Relaxed structures from a DFT study of the aqueous equilibrium [Ge(H3SiO4)(OH)3] + H4SiO4 ⇌ [Ge(H3SiO4)2(OH)2] + H2O; ligand, in any protonation state: silicate

They can include metastable forms and fragments. Learned potentials proposed many of the starting structures.

A dissolved species (1 Ge, 8 H, 10 O and 2 Si atoms, singlet), relaxed in B3LYP-D4 in a continuum of water:
21
pbc="F F F"
Ge 0.311 -0.275 -1.621
O -1.189 0.489 -1.125
Si -2.395 0.44 -0.042
O -1.651 0.373 1.427
O -3.422 -0.804 -0.277
O -3.368 1.736 -0.192
O 1.624 0.218 -0.551
Si 2.041 0.044 1.019
O 0.847 -0.625 1.895
O 3.343 -0.944 1.021
O 2.377 1.507 1.673
O 0.025 -2.018 -1.531
O 0.612 0.367 -3.235
H 3.071 2.053 1.271
H -2.998 2.624 -0.074
H 3.836 -1.072 1.845
H -2.197 0.357 2.229
H -3.081 -1.711 -0.254
H 0.833 -2.541 -1.667
H -0.067 -0.265 1.803
H 1.447 0.047 -3.615

A dissolved species (1 Ge, 12 H, 12 O and 2 Si atoms, singlet), relaxed in B3LYP-D4 in a continuum of water:
27
pbc="F F F"
Ge 0.096 -1.056 0.417
O -1.376 -0.042 0.845
Si -2.305 0.965 -0.001
O -2.314 0.559 -1.591
O -1.685 2.479 0.246
O -3.851 1.046 0.53
O 1.398 0.123 0.942
Si 1.906 1.565 0.429
O 0.954 2.816 0.86
O 1.992 1.404 -1.217
O 3.351 1.972 1.084
O 1.751 -2.43 -0.183
O -1.195 -2.608 -0.231
O 0.112 -2.064 1.923
O 0.101 -0.701 -1.386
H -1.482 0.079 -1.822
H -2.097 3.235 -0.2
H -4.441 0.298 0.351
H -0.008 2.75 0.651
H 2.119 2.191 -1.768
H 4.1 1.37 0.961
H 1.72 -2.651 -1.129
H 1.739 -3.277 0.292
H -1.107 -2.809 -1.178
H -1.069 -3.448 0.243
H 0.805 -1.733 2.515
H 0.787 -0.031 -1.583

A dissolved species (1 Ge, 8 H, 10 O and 2 Si atoms, singlet), relaxed in B3LYP-D4 in a continuum of water:
21
pbc="F F F"
Ge 0.621 -1.647 0.621
O 0.33 2.355 0.027
Si 1.528 1.337 0.451
O 0.983 -0.008 1.199
O 2.502 2.097 1.512
O 2.321 0.748 -0.868
O -1.037 -1.641 0.014
Si -2.143 -0.523 -0.389
O -1.499 0.724 -1.253
O -2.697 0.135 0.996
O -3.255 -1.341 -1.256
O 0.599 -2.822 1.927
O 1.767 -2.084 -0.651
H 2.733 3.028 1.37
H -3.272 0.915 0.964
H -4.016 -0.866 -1.624
H 2.552 1.334 -1.604
H -1.257 0.583 -2.182
H 2.146 -1.263 -1.031
H 1.486 -3.009 2.279
H -0.392 1.947 -0.504

A dissolved species (1 Ge, 8 H, 10 O and 2 Si atoms, singlet), relaxed in B3LYP-D4 in a continuum of water:
21
pbc="F F F"
Ge 1.124 -1.456 -0.31
O -0.133 2.359 0.272
Si 1.176 1.666 -0.406
O 1.508 0.194 0.219
O 2.47 2.61 -0.107
O 0.948 1.355 -2.006
O -0.505 -1.828 0.259
Si -1.718 -1.03 0.986
O -1.214 -0.636 2.485
O -2.978 -2.064 0.931
O -2.074 0.395 0.239
O 2.14 -2.658 0.472
O 1.221 -1.549 -2.071
H 2.369 3.573 -0.074
H -3.83 -1.794 1.306
H -2.543 0.38 -0.611
H 0.574 2.032 -2.589
H -1.746 -0.043 3.036
H 1.103 -0.651 -2.445
H 3.052 -2.66 0.136
H -0.945 1.802 0.28

A dissolved species with 12 outer waters (1 Ge, 32 H, 22 O and 2 Si atoms, singlet), relaxed in B3LYP-D4 in a continuum of water:
57
pbc="F F F"
Ge 0.753 -2.699 -1.053
O -0.682 0.778 -1.286
Si 0.93 0.504 -1.409
O 1.321 -1.024 -1.033
O 1.762 1.468 -0.388
O 1.385 0.778 -2.961
O -0.275 -2.931 0.367
Si -1.256 -1.854 1.115
O -0.363 -0.747 1.898
O -2.209 -2.698 2.14
O -2.136 -1.044 -0.011
O 2.123 -3.784 -0.919
O -0.234 -2.951 -2.506
H 1.486 2.429 -0.334
H -2.672 -2.105 2.786
H -2.549 -1.569 -0.761
H 1.425 1.74 -3.2
H -0.803 0.114 2.168
H 0.214 -2.532 -3.287
H 2.668 -3.702 -1.751
H -1.259 0.112 -0.821
O -2.919 -2.489 -2.075
H -1.995 -2.671 -2.371
H -3.324 -1.974 -2.79
O -1.608 2.885 0.233
H -2.439 3.252 -0.106
H -1.364 2.159 -0.389
O 2.132 0.462 2.172
H 2.133 0.847 1.267
H 1.36 -0.143 2.142
O 1.872 4.724 2.096
H 1.48 5.524 2.477
H 1.533 3.98 2.652
O 3.383 -3.266 -3.273
H 2.712 -2.701 -3.721
H 3.493 -4.034 -3.855
O 1.415 3.505 -3.11
H 1.254 3.812 -2.191
H 0.702 3.9 -3.635
O 0.937 2.518 3.481
H 1.44 1.762 3.07
H 1.17 2.505 4.422
O -3.26 -0.618 3.612
H -3.221 -0.698 4.578
H -2.73 0.181 3.404
O 0.892 3.983 -0.338
H 1.266 4.352 0.503
H -0.049 3.784 -0.131
O -1.514 1.505 2.653
H -0.728 1.93 3.072
H -1.66 2.018 1.824
O 1.343 -1.65 -4.332
H 1.387 -0.717 -4.018
H 1.186 -1.606 -5.288
O -1.695 -5.34 2.909
H -1.906 -4.411 2.674
H -2.307 -5.554 3.629

A dissolved species with 12 outer waters (1 Ge, 34 H, 23 O and 2 Si atoms, singlet), relaxed in B3LYP-D4 in a continuum of water:
60
pbc="F F F"
Ge 0.37 -1.013 1.429
O -1.713 2.343 0.75
Si -0.22 1.899 0.274
O 0.388 0.746 1.265
O 0.747 3.215 0.379
O -0.299 1.347 -1.267
O -1.24 -1.56 1.884
Si -2.773 -1.431 1.351
O -3.721 -1.366 2.679
O -3.078 -2.742 0.421
O -2.987 -0.058 0.477
O 1.375 -1.5 2.78
O 0.799 -1.738 -0.129
H 1.711 2.982 0.298
H -3.895 -2.7 -0.129
H -3.108 -0.167 -0.512
H 0.456 1.542 -1.891
H -4.681 -1.334 2.442
H 1.563 -1.242 -0.533
H 2.362 -1.308 2.67
H -2.348 1.586 0.745
O 2.914 -0.293 -1.045
H 3.683 -0.826 -0.725
H 2.976 -0.3 -2.013
O 3.234 2.222 0.032
H 3.143 1.339 -0.408
H 3.856 2.728 -0.512
O 3.93 -0.983 2.6
H 3.985 0.005 2.62
H 4.309 -1.252 1.737
O -6.222 -1.353 1.52
H -6.01 -1.538 0.578
H -6.635 -0.476 1.516
O -2.46 2.007 -2.86
H -2.126 2.116 -3.762
H -1.659 1.848 -2.307
O -3.297 -0.492 -2.122
H -2.477 -1.035 -2.241
H -3.095 0.389 -2.521
O 1.575 2.127 -2.987
H 1.452 3.083 -2.767
H 2.468 1.915 -2.674
O 0.715 -3.837 4.125
H 0.985 -3.02 3.647
H 1.548 -4.252 4.39
O -5.297 -2.045 -1.046
H -5.794 -2.607 -1.66
H -4.749 -1.443 -1.602
O 0.902 4.634 -2.077
H 0.8 4.305 -1.158
H 1.568 5.336 -2.021
O -1.02 -2.01 -2.246
H -0.475 -1.818 -3.023
H -0.415 -1.885 -1.478
O 3.894 1.75 2.656
H 3.711 1.982 1.714
H 4.744 2.167 2.86
O 4.92 -1.76 0.078
H 5.839 -1.516 -0.118
H 4.872 -2.716 -0.085
